Relaxed structures from a DFT study of Se on W's site in free-standing monolayer WSe2 (2H) under 2% biaxial compression

They can include metastable forms and reference structures, such as a clean host or a free molecule. Learned potentials proposed many of the starting structures, and made any amorphous part.

A slab (Se73W35, charge +1, net moment 3 μB), relaxed in HSE06:
108
Lattice="19.3288 0 0 -9.6644 16.7392 0 0 0 19" pbc="T T F"
Se 3.223 1.869 7.834
Se 6.449 1.862 7.813
Se 9.661 1.862 7.81
Se 12.874 1.862 7.813
Se 16.1 1.869 7.834
Se -1.611 4.702 7.779
Se 1.605 4.702 7.779
Se 4.835 4.659 7.814
Se 8.053 4.651 7.814
Se 11.27 4.651 7.814
Se 14.488 4.659 7.813
Se -3.227 7.447 7.812
Se 3.221 7.447 7.812
Se 6.443 7.439 7.811
Se 9.661 7.437 7.812
Se 12.88 7.44 7.811
Se -0.003 7.458 7.815
Se -4.826 10.218 7.809
Se -1.61 10.23 7.81
Se 1.604 10.23 7.81
Se 4.82 10.218 7.809
Se 8.05 10.222 7.813
Se 11.273 10.222 7.813
Se -6.415 12.986 7.806
Se -3.209 13.007 7.813
Se -0.003 13.015 7.81
Se 3.203 13.007 7.813
Se 6.409 12.986 7.806
Se 9.661 13.014 7.812
Se -7.9 15.774 7.751
Se -4.778 15.785 7.786
Se -1.602 15.807 7.812
Se 1.596 15.807 7.812
Se 4.772 15.785 7.786
Se 7.894 15.774 7.751
Se -0.003 1.931 7.901
W 9.661 0.003 9.5
W 4.845 2.801 9.5
W 8.056 2.79 9.5
W 11.267 2.79 9.5
W 14.478 2.801 9.5
W -1.647 2.902 9.5
W 1.641 2.902 9.5
W -3.222 5.59 9.5
W -0.003 5.594 9.5
W 3.216 5.59 9.5
W 6.443 5.585 9.5
W 9.662 5.581 9.5
W 12.88 5.585 9.5
W -1.618 8.378 9.5
W 1.612 8.378 9.5
W 4.833 8.367 9.5
W 8.052 8.366 9.5
W 11.271 8.366 9.5
W 14.49 8.367 9.5
W -6.433 11.14 9.5
W 6.427 11.14 9.5
W -3.219 11.15 9.5
W -0.003 11.159 9.5
W 3.213 11.15 9.5
W 9.661 11.152 9.5
W -8.002 13.898 9.5
W -4.817 13.939 9.5
W -1.605 13.946 9.5
W 1.599 13.946 9.5
W 4.811 13.939 9.5
W 7.996 13.897 9.5
Se 9.661 16.016 9.5
W -6.327 16.721 9.5
W -3.209 16.733 9.5
W 3.203 16.733 9.5
W 6.321 16.721 9.5
Se -0.003 1.931 11.098
Se 3.223 1.869 11.166
Se 6.449 1.862 11.187
Se 9.662 1.861 11.189
Se 12.874 1.862 11.187
Se 16.1 1.869 11.165
Se -1.611 4.702 11.221
Se 1.605 4.702 11.221
Se 4.835 4.659 11.187
Se 8.053 4.651 11.186
Se 11.27 4.651 11.186
Se 14.488 4.659 11.186
Se -3.227 7.446 11.188
Se 3.221 7.447 11.188
Se 6.443 7.44 11.189
Se 9.661 7.437 11.188
Se 12.88 7.439 11.189
Se -0.003 7.458 11.185
Se -4.826 10.218 11.191
Se -1.61 10.23 11.19
Se 1.604 10.23 11.19
Se 4.82 10.218 11.191
Se 8.05 10.222 11.186
Se 11.273 10.222 11.187
Se -6.415 12.986 11.194
Se -3.209 13.007 11.187
Se -0.003 13.015 11.19
Se 3.203 13.007 11.187
Se 6.409 12.986 11.193
Se 9.661 13.014 11.188
Se -7.9 15.774 11.249
Se -4.778 15.785 11.214
Se -1.601 15.807 11.187
Se 1.596 15.807 11.187
Se 4.772 15.785 11.214
Se 7.894 15.774 11.249

A slab (Se73W35, charge +1, net moment 1 μB), relaxed in HSE06:
108
Lattice="19.3288 0 0 -9.6644 16.7392 0 0 0 19" pbc="T T F"
Se 3.208 1.861 7.838
Se 6.444 1.864 7.815
Se 9.664 1.863 7.809
Se 12.885 1.864 7.816
Se 16.122 1.859 7.841
Se 8.054 4.649 7.813
Se 11.274 4.649 7.813
Se -1.621 4.712 7.795
Se 1.619 4.711 7.795
Se 4.834 4.659 7.809
Se 14.495 4.659 7.809
Se 6.444 7.437 7.811
Se 9.664 7.434 7.811
Se 12.883 7.437 7.812
Se -3.225 7.456 7.809
Se -0.001 7.463 7.811
Se 3.224 7.456 7.809
Se -4.824 10.219 7.808
Se -1.607 10.234 7.809
Se 1.606 10.234 7.808
Se 4.822 10.219 7.808
Se 8.052 10.218 7.813
Se 11.276 10.218 7.813
Se -6.41 12.981 7.805
Se -3.205 13.008 7.813
Se -0.001 13.018 7.808
Se 3.203 13.007 7.813
Se 6.408 12.98 7.805
Se 9.663 13.008 7.809
Se -7.891 15.758 7.769
Se -4.769 15.783 7.787
Se -1.598 15.81 7.812
Se 1.596 15.81 7.812
Se 4.766 15.782 7.788
Se 7.888 15.756 7.769
Se -0.001 1.939 7.858
W 9.664 0.007 9.5
W 4.834 2.804 9.499
W 8.057 2.789 9.499
W 11.272 2.789 9.5
W 14.495 2.804 9.5
W -1.591 2.888 9.499
W 1.595 2.885 9.498
W -3.232 5.606 9.499
W -0.001 5.611 9.499
W 3.231 5.606 9.499
W 6.443 5.58 9.499
W 9.664 5.579 9.499
W 12.886 5.58 9.499
W -1.614 8.384 9.499
W 1.613 8.384 9.499
W 4.834 8.37 9.499
W 8.055 8.362 9.499
W 11.273 8.362 9.499
W 14.493 8.371 9.499
W -6.431 11.137 9.5
W 6.429 11.137 9.499
W 9.664 11.148 9.5
W -3.217 11.151 9.5
W -0.001 11.164 9.499
W 3.215 11.151 9.499
W -8.001 13.884 9.5
W -4.814 13.937 9.5
W -1.602 13.949 9.5
W 1.6 13.948 9.5
W 4.812 13.937 9.5
W 7.998 13.883 9.5
Se 9.664 16.043 9.501
W -6.321 16.717 9.499
W -3.206 16.732 9.5
W 3.205 16.732 9.5
W 6.32 16.713 9.5
Se 0 1.938 11.139
Se 3.208 1.862 11.159
Se 6.444 1.864 11.183
Se 9.664 1.864 11.19
Se 12.885 1.864 11.184
Se 16.123 1.86 11.158
Se 8.054 4.65 11.185
Se 11.274 4.65 11.186
Se -1.621 4.712 11.203
Se 1.619 4.711 11.202
Se 4.833 4.659 11.189
Se 14.495 4.659 11.19
Se 6.444 7.437 11.187
Se 9.664 7.434 11.188
Se 12.884 7.437 11.187
Se -3.225 7.456 11.189
Se 0 7.463 11.186
Se 3.224 7.456 11.189
Se -4.824 10.219 11.191
Se -1.607 10.234 11.19
Se 1.606 10.233 11.19
Se 4.822 10.218 11.191
Se 8.052 10.218 11.186
Se 11.276 10.218 11.186
Se -6.41 12.981 11.195
Se -3.205 13.007 11.187
Se -0.001 13.018 11.191
Se 3.203 13.006 11.187
Se 6.408 12.979 11.195
Se 9.663 13.008 11.191
Se -7.892 15.759 11.23
Se -4.769 15.783 11.212
Se -1.598 15.81 11.188
Se 1.596 15.809 11.188
Se 4.767 15.782 11.213
Se 7.888 15.756 11.231

A slab (Se73W35), relaxed in HSE06:
108
Lattice="19.3288 0 0 -9.6644 16.7392 0 0 0 19" pbc="T T F"
Se 3.221 1.871 7.824
Se 6.446 1.863 7.818
Se 9.665 1.862 7.813
Se 12.883 1.864 7.818
Se 16.109 1.87 7.824
Se -1.62 4.689 7.808
Se 1.62 4.689 7.809
Se 4.836 4.66 7.812
Se 8.055 4.65 7.814
Se 11.274 4.65 7.814
Se 14.493 4.66 7.812
Se 6.444 7.438 7.814
Se 9.665 7.437 7.814
Se 12.885 7.438 7.814
Se -3.221 7.45 7.809
Se 0 7.453 7.812
Se 3.221 7.45 7.809
Se -4.82 10.217 7.811
Se -1.606 10.23 7.811
Se 1.606 10.23 7.811
Se 4.82 10.217 7.811
Se 8.053 10.223 7.815
Se 11.276 10.223 7.815
Se -6.403 12.977 7.799
Se -3.203 13.008 7.813
Se 0 13.016 7.811
Se 3.203 13.008 7.813
Se 6.403 12.977 7.799
Se 9.665 13.021 7.822
Se -7.891 15.757 7.765
Se -4.78 15.789 7.802
Se -1.598 15.808 7.811
Se 1.598 15.808 7.811
Se 4.78 15.789 7.802
Se 7.891 15.757 7.765
Se 0 1.891 7.877
W 3.323 0.013 9.5
W 9.664 0.002 9.5
W 16.006 0.012 9.5
W -1.603 2.838 9.5
W 1.604 2.838 9.5
W 4.832 2.803 9.5
W 8.058 2.792 9.5
W 11.272 2.792 9.5
W 14.497 2.803 9.5
W -3.231 5.605 9.5
W 0 5.605 9.5
W 3.231 5.605 9.5
W 6.446 5.581 9.5
W 9.665 5.58 9.5
W 12.883 5.581 9.5
W -4.829 8.368 9.5
W -1.611 8.378 9.5
W 1.611 8.378 9.5
W 4.829 8.368 9.5
W 8.054 8.366 9.5
W 11.275 8.366 9.5
W -6.427 11.139 9.5
W 6.427 11.138 9.5
W -3.213 11.151 9.5
W 0 11.16 9.5
W 3.213 11.151 9.5
W 9.664 11.151 9.5
W -7.972 13.894 9.5
W -4.814 13.929 9.5
W -1.601 13.949 9.5
W 1.601 13.949 9.5
W 4.814 13.929 9.5
W 7.972 13.894 9.5
Se 9.664 16.008 9.5
W -3.2 16.731 9.5
W 3.2 16.731 9.5
Se 0 1.891 11.123
Se 3.221 1.871 11.176
Se 6.446 1.864 11.182
Se 9.665 1.862 11.187
Se 12.883 1.864 11.182
Se 16.109 1.87 11.176
Se -1.62 4.689 11.192
Se 1.62 4.689 11.191
Se 4.836 4.66 11.188
Se 8.055 4.65 11.186
Se 11.274 4.65 11.186
Se 14.493 4.66 11.188
Se 6.444 7.438 11.186
Se 9.664 7.437 11.186
Se 12.885 7.438 11.186
Se -3.221 7.45 11.191
Se 0 7.453 11.188
Se 3.221 7.45 11.191
Se -4.82 10.217 11.189
Se -1.606 10.229 11.189
Se 1.606 10.229 11.189
Se 4.82 10.217 11.189
Se 8.053 10.223 11.185
Se 11.276 10.223 11.185
Se -6.403 12.977 11.201
Se -3.203 13.008 11.187
Se 0 13.016 11.189
Se 3.203 13.008 11.187
Se 6.403 12.977 11.201
Se 9.664 13.021 11.179
Se -7.891 15.757 11.235
Se -4.78 15.789 11.198
Se -1.598 15.808 11.189
Se 1.598 15.808 11.189
Se 4.78 15.789 11.198
Se 7.891 15.757 11.235

A slab (Se73W35, net moment 2 μB), relaxed in HSE06:
108
Lattice="19.3288 0 0 -9.6644 16.7392 0 0 0 19" pbc="T T F"
Se 16.115 1.838 7.844
Se 3.225 1.862 7.81
Se 6.451 1.863 7.815
Se 9.667 1.862 7.814
Se 12.883 1.857 7.814
Se -0.035 2.004 7.756
Se 14.497 4.65 7.816
Se -1.617 4.71 7.781
Se 1.623 4.689 7.808
Se 4.839 4.654 7.815
Se 8.059 4.652 7.813
Se 11.277 4.651 7.816
Se -3.226 7.45 7.814
Se 6.446 7.44 7.814
Se 9.666 7.441 7.816
Se 12.885 7.439 7.813
Se 0.002 7.457 7.814
Se 3.225 7.451 7.81
Se -4.826 10.221 7.815
Se -1.609 10.23 7.81
Se 1.606 10.23 7.811
Se 4.822 10.221 7.812
Se 8.05 10.228 7.813
Se 11.275 10.23 7.816
Se -6.394 12.984 7.782
Se -3.205 13.012 7.814
Se -0.001 13.014 7.811
Se 3.203 13.009 7.813
Se 6.401 12.99 7.8
Se 9.65 13.038 7.844
Se -7.946 15.707 7.756
Se -4.791 15.8 7.809
Se -1.599 15.806 7.81
Se 1.599 15.804 7.812
Se 4.786 15.787 7.801
Se 7.974 15.764 7.82
W 6.465 -0.001 9.5
W 9.662 0.001 9.5
Se 0.568 0.327 9.5
W 4.838 2.793 9.499
W 8.058 2.794 9.5
W 11.275 2.789 9.5
W 14.488 2.79 9.501
W -1.64 2.91 9.5
W 1.632 2.857 9.499
W -3.219 5.594 9.5
W -0.002 5.599 9.5
W 3.231 5.599 9.5
W 6.449 5.582 9.5
W 9.666 5.581 9.5
W 12.888 5.583 9.5
W -1.613 8.378 9.5
W 1.614 8.377 9.5
W 4.832 8.367 9.5
W 8.054 8.37 9.5
W 11.279 8.37 9.5
W 14.494 8.368 9.501
W 6.426 11.144 9.5
W -6.429 11.155 9.501
W -3.215 11.153 9.501
W -0.003 11.157 9.5
W 3.211 11.151 9.5
W 9.66 11.152 9.5
W -7.964 13.864 9.5
W -4.815 13.938 9.5
W -1.602 13.948 9.501
W 1.599 13.944 9.501
W 4.807 13.934 9.501
W 7.971 13.916 9.501
W -6.374 16.724 9.5
W 3.199 16.732 9.501
W 6.373 16.683 9.5
Se 16.116 1.838 11.156
Se 3.225 1.862 11.189
Se 6.45 1.863 11.185
Se 9.666 1.862 11.187
Se 12.883 1.857 11.188
Se -0.035 2.004 11.243
Se 14.497 4.65 11.185
Se -1.617 4.709 11.219
Se 1.623 4.689 11.191
Se 4.839 4.654 11.185
Se 8.058 4.652 11.187
Se 11.277 4.651 11.185
Se -3.226 7.449 11.187
Se 6.446 7.44 11.186
Se 9.666 7.441 11.185
Se 12.885 7.439 11.189
Se 0.002 7.457 11.186
Se 3.225 7.45 11.19
Se -4.826 10.221 11.187
Se -1.609 10.23 11.191
Se 1.606 10.23 11.189
Se 4.822 10.221 11.189
Se 8.05 10.228 11.187
Se 11.275 10.23 11.185
Se -6.394 12.985 11.219
Se -3.205 13.012 11.187
Se -0.001 13.014 11.19
Se 3.203 13.008 11.188
Se 6.401 12.99 11.2
Se 9.65 13.037 11.156
Se -7.945 15.708 11.244
Se -4.791 15.801 11.191
Se -1.599 15.807 11.19
Se 1.598 15.804 11.189
Se 4.786 15.787 11.2
Se 7.975 15.763 11.18

A slab (Se73W35), relaxed in HSE06:
108
Lattice="19.3288 0 0 -9.6644 16.7392 0 0 0 19" pbc="T T F"
Se 16.104 1.846 7.834
Se 3.222 1.86 7.817
Se 6.449 1.862 7.815
Se 9.665 1.861 7.814
Se 12.878 1.857 7.813
Se -0.036 2.017 7.762
Se 11.274 4.65 7.814
Se 14.493 4.65 7.816
Se -1.619 4.707 7.792
Se 1.625 4.698 7.804
Se 4.837 4.654 7.815
Se 8.056 4.651 7.813
Se -3.227 7.449 7.812
Se 6.444 7.439 7.814
Se 9.664 7.439 7.814
Se 12.883 7.438 7.813
Se 0.001 7.459 7.813
Se 3.225 7.453 7.81
Se -4.826 10.219 7.812
Se -1.609 10.23 7.81
Se 1.607 10.232 7.811
Se 4.821 10.222 7.81
Se 8.047 10.224 7.813
Se 11.274 10.226 7.816
Se -6.397 12.983 7.792
Se -3.204 13.01 7.813
Se 0 13.014 7.811
Se 3.206 13.01 7.812
Se 6.406 12.99 7.805
Se 9.651 13.024 7.834
Se -7.935 15.699 7.762
Se -4.782 15.797 7.804
Se -1.596 15.805 7.81
Se 1.6 15.803 7.81
Se 4.789 15.792 7.805
Se 8.002 15.779 7.852
W 9.665 -0.001 9.5
Se 0.603 0.347 9.5
W 4.839 2.793 9.5
W 8.057 2.792 9.5
W 11.273 2.79 9.5
W 14.485 2.787 9.5
W -1.658 2.889 9.5
W 1.624 2.874 9.5
W -3.224 5.598 9.5
W 0.003 5.602 9.5
W 3.231 5.602 9.5
W 6.446 5.581 9.5
W 9.664 5.58 9.5
W 12.884 5.581 9.5
W -1.615 8.377 9.5
W 1.613 8.379 9.5
W 4.831 8.37 9.5
W 8.053 8.367 9.5
W 11.276 8.367 9.5
W 14.494 8.367 9.5
W -6.428 11.147 9.5
W 6.424 11.14 9.5
W -3.216 11.151 9.5
W -0.003 11.157 9.5
W 3.212 11.152 9.5
W 9.657 11.151 9.5
W -7.99 13.858 9.5
W -4.81 13.94 9.5
W -1.601 13.946 9.5
W 1.601 13.944 9.5
W 4.808 13.935 9.5
W 7.989 13.923 9.5
W -6.362 16.708 9.5
W -3.197 16.736 9.5
W 3.195 16.732 9.5
W 6.388 16.696 9.5
Se 8.003 15.779 11.147
Se 16.104 1.846 11.166
Se 3.222 1.86 11.183
Se 6.449 1.862 11.185
Se 9.665 1.861 11.186
Se 12.878 1.857 11.187
Se -0.035 2.017 11.238
Se 11.274 4.65 11.186
Se 14.493 4.65 11.184
Se -1.619 4.707 11.208
Se 1.625 4.698 11.196
Se 4.837 4.654 11.185
Se 8.056 4.651 11.187
Se -3.227 7.45 11.188
Se 6.444 7.439 11.186
Se 9.664 7.439 11.186
Se 12.883 7.438 11.187
Se 0.001 7.459 11.187
Se 3.225 7.453 11.19
Se -4.826 10.219 11.188
Se -1.609 10.23 11.19
Se 1.607 10.232 11.189
Se 4.822 10.222 11.19
Se 8.047 10.224 11.187
Se 11.274 10.226 11.184
Se -6.397 12.983 11.208
Se -3.204 13.01 11.187
Se 0 13.014 11.189
Se 3.206 13.01 11.188
Se 6.406 12.99 11.195
Se 9.651 13.024 11.166
Se -7.935 15.7 11.238
Se -4.782 15.797 11.196
Se -1.596 15.805 11.19
Se 1.6 15.803 11.19
Se 4.789 15.792 11.195

A slab (Se73W35, charge +2), relaxed in HSE06:
108
Lattice="19.3288 0 0 -9.6644 16.7392 0 0 0 19" pbc="T T F"
Se 6.442 1.861 7.815
Se 9.664 1.861 7.805
Se 12.887 1.861 7.814
Se 0 1.974 7.848
Se 8.054 4.646 7.813
Se 11.274 4.646 7.813
Se -1.619 4.729 7.779
Se 1.62 4.728 7.78
Se 4.833 4.654 7.807
Se 14.496 4.654 7.807
Se 6.447 7.434 7.808
Se 9.664 7.43 7.808
Se 12.882 7.434 7.808
Se -3.229 7.456 7.81
Se 0 7.468 7.812
Se 3.229 7.456 7.811
Se -4.825 10.216 7.805
Se -1.607 10.234 7.806
Se 1.608 10.233 7.806
Se 4.825 10.216 7.805
Se 8.053 10.212 7.812
Se 11.276 10.212 7.812
Se -6.411 12.978 7.807
Se -3.204 13.002 7.812
Se 0 13.015 7.805
Se 3.204 13.002 7.811
Se 6.412 12.978 7.807
Se 9.665 12.999 7.801
Se -7.885 15.756 7.776
Se -4.757 15.773 7.774
Se -1.597 15.807 7.812
Se 1.597 15.807 7.812
Se 4.757 15.773 7.773
Se 7.885 15.756 7.775
Se 3.188 1.85 7.852
Se 16.141 1.851 7.851
W 9.664 0.009 9.499
W 4.832 2.802 9.499
W 8.058 2.784 9.499
W 11.271 2.784 9.498
W 14.497 2.802 9.498
W -1.587 2.933 9.497
W 1.587 2.934 9.499
W -3.229 5.597 9.498
W 0 5.608 9.498
W 3.23 5.597 9.499
W 6.44 5.579 9.499
W 9.664 5.576 9.499
W 12.889 5.579 9.498
W -1.615 8.386 9.498
W 1.616 8.386 9.498
W 4.841 8.369 9.499
W 8.056 8.356 9.499
W 11.273 8.356 9.499
W 14.488 8.369 9.498
W -3.217 11.147 9.499
W 3.218 11.147 9.499
W 6.431 11.133 9.499
W 9.665 11.143 9.499
W 12.898 11.133 9.499
W 0 11.162 9.499
W -8.013 13.876 9.5
W -4.811 13.939 9.5
W -1.599 13.944 9.499
W 1.599 13.944 9.499
W 4.811 13.939 9.499
W 8.013 13.876 9.5
Se 9.666 16.056 9.504
W -6.3 16.683 9.5
W -3.213 16.729 9.499
W 3.213 16.729 9.499
W 6.301 16.683 9.498
Se 3.187 1.851 11.146
Se 16.142 1.851 11.145
Se 0 1.973 11.147
Se 6.442 1.862 11.183
Se 9.665 1.861 11.193
Se 12.887 1.862 11.183
Se 8.054 4.646 11.185
Se 11.275 4.646 11.184
Se -1.619 4.728 11.216
Se 1.62 4.729 11.217
Se 4.833 4.654 11.19
Se 14.496 4.654 11.19
Se 6.447 7.434 11.19
Se 9.665 7.429 11.19
Se 12.882 7.433 11.189
Se -3.228 7.456 11.186
Se 0 7.468 11.185
Se 3.229 7.456 11.187
Se -4.824 10.216 11.193
Se -1.607 10.233 11.192
Se 1.607 10.233 11.192
Se 4.825 10.216 11.193
Se 8.053 10.212 11.186
Se 11.277 10.212 11.187
Se -6.411 12.977 11.192
Se -3.203 13.002 11.186
Se 0 13.015 11.193
Se 3.204 13.002 11.186
Se 6.411 12.977 11.192
Se 9.664 12.997 11.199
Se -7.883 15.755 11.227
Se -4.756 15.773 11.225
Se -1.596 15.807 11.186
Se 1.597 15.807 11.186
Se 4.757 15.774 11.224
Se 7.884 15.755 11.226

A slab (Se73W35, charge -1, net moment 1 μB), relaxed in r2SCAN+rVV10:
108
Lattice="19.3992 0 0 -9.6996 16.8002 0 0 0 19" pbc="T T F"
Se 0 1.913 7.833
Se 3.228 1.879 7.825
Se 6.47 1.867 7.813
Se 9.7 1.867 7.81
Se 12.932 1.866 7.813
Se 16.176 1.878 7.827
Se -1.621 4.697 7.804
Se 1.621 4.695 7.805
Se 4.851 4.672 7.811
Se 8.084 4.666 7.812
Se 11.317 4.665 7.812
Se 14.549 4.671 7.811
Se -3.231 7.474 7.807
Se 0 7.478 7.809
Se 3.231 7.474 7.807
Se 6.467 7.466 7.811
Se 9.7 7.465 7.811
Se 12.933 7.466 7.811
Se -4.839 10.256 7.808
Se -1.612 10.266 7.808
Se 1.611 10.266 7.808
Se 4.838 10.256 7.808
Se 8.082 10.265 7.812
Se 11.317 10.265 7.812
Se -6.43 13.033 7.798
Se 6.429 13.032 7.798
Se -3.217 13.057 7.811
Se 0 13.063 7.807
Se 3.216 13.056 7.811
Se 9.7 13.079 7.823
Se -7.93 15.829 7.753
Se -4.8 15.846 7.787
Se 4.798 15.845 7.785
Se 7.928 15.827 7.751
Se -1.606 15.865 7.809
Se 1.606 15.865 7.81
W 3.346 0.003 9.5
W 9.7 0 9.5
W -1.609 2.848 9.5
W 1.616 2.844 9.5
W 4.854 2.807 9.5
W 8.087 2.799 9.5
W 11.315 2.798 9.5
W 14.547 2.806 9.5
W -3.236 5.622 9.5
W -0.001 5.621 9.5
W 3.236 5.622 9.5
W 6.469 5.601 9.5
W 9.7 5.599 9.5
W 12.932 5.601 9.5
W -4.847 8.399 9.5
W -1.617 8.408 9.5
W 1.617 8.408 9.5
W 4.847 8.398 9.5
W 8.083 8.399 9.5
W 11.316 8.399 9.5
W -6.451 11.184 9.5
W -3.225 11.193 9.5
W 0 11.201 9.5
W 3.224 11.192 9.5
W 6.451 11.183 9.5
W 9.7 11.197 9.5
W -8 13.96 9.5
W -4.831 13.986 9.5
W -1.606 13.998 9.5
W 1.606 13.997 9.5
W 4.831 13.986 9.5
W 8 13.959 9.5
Se 9.699 16.104 9.5
W -3.218 16.788 9.5
W 3.219 16.787 9.5
W 6.352 16.797 9.5
Se 0 1.913 11.166
Se 3.227 1.88 11.175
Se 6.469 1.867 11.188
Se 9.7 1.867 11.19
Se 12.932 1.866 11.188
Se 16.176 1.878 11.172
Se -1.62 4.697 11.195
Se 1.621 4.695 11.194
Se 4.851 4.672 11.189
Se 8.084 4.666 11.188
Se 11.317 4.665 11.188
Se 14.549 4.671 11.189
Se -3.231 7.474 11.193
Se 0 7.478 11.191
Se 3.231 7.474 11.193
Se 6.467 7.466 11.188
Se 9.7 7.465 11.189
Se 12.933 7.466 11.188
Se -4.839 10.256 11.192
Se -1.612 10.266 11.192
Se 1.611 10.266 11.192
Se 4.838 10.255 11.192
Se 8.082 10.265 11.188
Se 11.317 10.265 11.188
Se -6.43 13.033 11.202
Se 6.429 13.032 11.202
Se -3.217 13.057 11.189
Se 0 13.063 11.193
Se 3.216 13.056 11.189
Se 9.7 13.079 11.178
Se -7.929 15.829 11.248
Se -4.8 15.846 11.214
Se 4.799 15.845 11.215
Se 7.928 15.828 11.249
Se -1.606 15.865 11.191
Se 1.606 15.864 11.191

A slab (Se73W35, charge -1, net moment 1 μB), relaxed in r2SCAN+rVV10:
108
Lattice="19.3992 0 0 -9.6996 16.8002 0 0 0 19" pbc="T T F"
Se -7.825 15.717 7.524
Se 3.186 1.842 7.847
Se 16.203 1.844 7.843
Se -0.001 1.944 7.83
Se 6.462 1.863 7.804
Se 9.701 1.866 7.813
Se 12.94 1.863 7.812
Se -1.618 4.715 7.79
Se 1.617 4.714 7.79
Se 4.842 4.655 7.819
Se 8.082 4.664 7.812
Se 11.319 4.664 7.812
Se 14.555 4.661 7.811
Se -3.234 7.473 7.807
Se 0.002 7.485 7.809
Se 3.237 7.476 7.807
Se 6.469 7.464 7.811
Se 9.7 7.468 7.812
Se 12.933 7.464 7.813
Se -4.836 10.255 7.807
Se -1.609 10.265 7.807
Se 1.615 10.267 7.805
Se 4.843 10.257 7.807
Se 8.088 10.278 7.819
Se 11.316 10.271 7.805
Se -6.422 13.029 7.816
Se -3.205 13.049 7.799
Se 6.424 13.04 7.79
Se 0.004 13.06 7.807
Se 3.217 13.054 7.81
Se 9.696 13.119 7.847
Se -4.796 15.846 7.817
Se 4.806 15.842 7.79
Se 8.014 15.827 7.83
Se -1.6 15.859 7.807
Se 1.61 15.862 7.807
W 6.501 0.004 9.5
W 4.848 2.777 9.499
W 8.078 2.796 9.499
W 11.32 2.797 9.499
W 14.557 2.795 9.499
W -1.601 2.894 9.499
W 1.613 2.896 9.499
W -3.232 5.617 9.499
W 0 5.626 9.499
W 3.227 5.62 9.499
W 6.465 5.597 9.499
W 9.701 5.598 9.499
W 12.937 5.597 9.499
W -4.845 8.398 9.499
W -1.618 8.408 9.499
W 1.621 8.41 9.499
W 4.851 8.398 9.499
W 8.084 8.401 9.499
W 11.316 8.405 9.499
W -3.22 11.194 9.499
W 0.003 11.197 9.499
W 3.226 11.189 9.499
W 6.445 11.193 9.5
W 9.717 11.212 9.5
W 12.946 11.167 9.5
W -7.99 14.036 9.5
W -4.802 13.971 9.5
W -1.605 13.99 9.5
W 1.608 13.996 9.5
W 4.826 13.986 9.5
W 7.996 13.955 9.5
Se -9.126 16.465 9.501
W -6.452 16.701 9.5
W 6.392 16.738 9.5
W 0.003 16.796 9.5
W 3.218 16.789 9.5
Se 3.186 1.842 11.152
Se 16.203 1.844 11.155
Se -0.001 1.944 11.169
Se 6.463 1.863 11.194
Se 9.701 1.866 11.186
Se 12.94 1.863 11.187
Se -1.618 4.715 11.209
Se 1.617 4.715 11.208
Se 4.842 4.656 11.18
Se 8.082 4.664 11.186
Se 11.319 4.664 11.186
Se 14.555 4.661 11.187
Se -3.234 7.473 11.191
Se 0.002 7.485 11.189
Se 3.237 7.476 11.191
Se 6.469 7.464 11.188
Se 9.7 7.468 11.186
Se 12.933 7.464 11.186
Se -4.835 10.255 11.192
Se -1.609 10.265 11.192
Se 1.615 10.266 11.193
Se 4.843 10.257 11.192
Se 8.088 10.277 11.18
Se 11.316 10.271 11.195
Se -6.422 13.029 11.183
Se -3.205 13.049 11.2
Se 6.424 13.04 11.209
Se 0.004 13.06 11.192
Se 3.217 13.054 11.189
Se 9.696 13.119 11.153
Se -4.795 15.846 11.183
Se 4.806 15.843 11.209
Se 8.015 15.827 11.17
Se -1.6 15.859 11.192
Se 1.61 15.862 11.192
Se -7.825 15.717 11.476
